Relaxed crystal structures

Cu4TiTe4 (I-42m), relaxed in r2SCAN+rVV10:
{"group": "I-42m", "cell": {"a": 5.916, "c": 12.002}, "sites": [["Cu", "4c", 0, 0.5, 0], ["Cu", "4e", 0, 0, 0.2363], ["Ti", "2a", 0, 0, 0], ["Te", "8i", 0.2412, 0.2412, 0.3741]]}

KCu3Te2 (C2/m), relaxed in r2SCANh:
{"group": "C2/m", "cell": {"a": 16.509, "b": 4.25, "c": 8.681, "beta": 111.25}, "sites": [["K", "4i", 0.1313, 0, 0.0431], ["Cu", "4i", 0.0842, 0, 0.4141], ["Cu", "4i", 0.3011, 0, 0.523], ["Cu", "4i", 0.4169, 0, 0.4072], ["Te", "4i", 0.2036, 0, 0.6978], ["Te", "4i", 0.4783, 0, 0.7514]]}
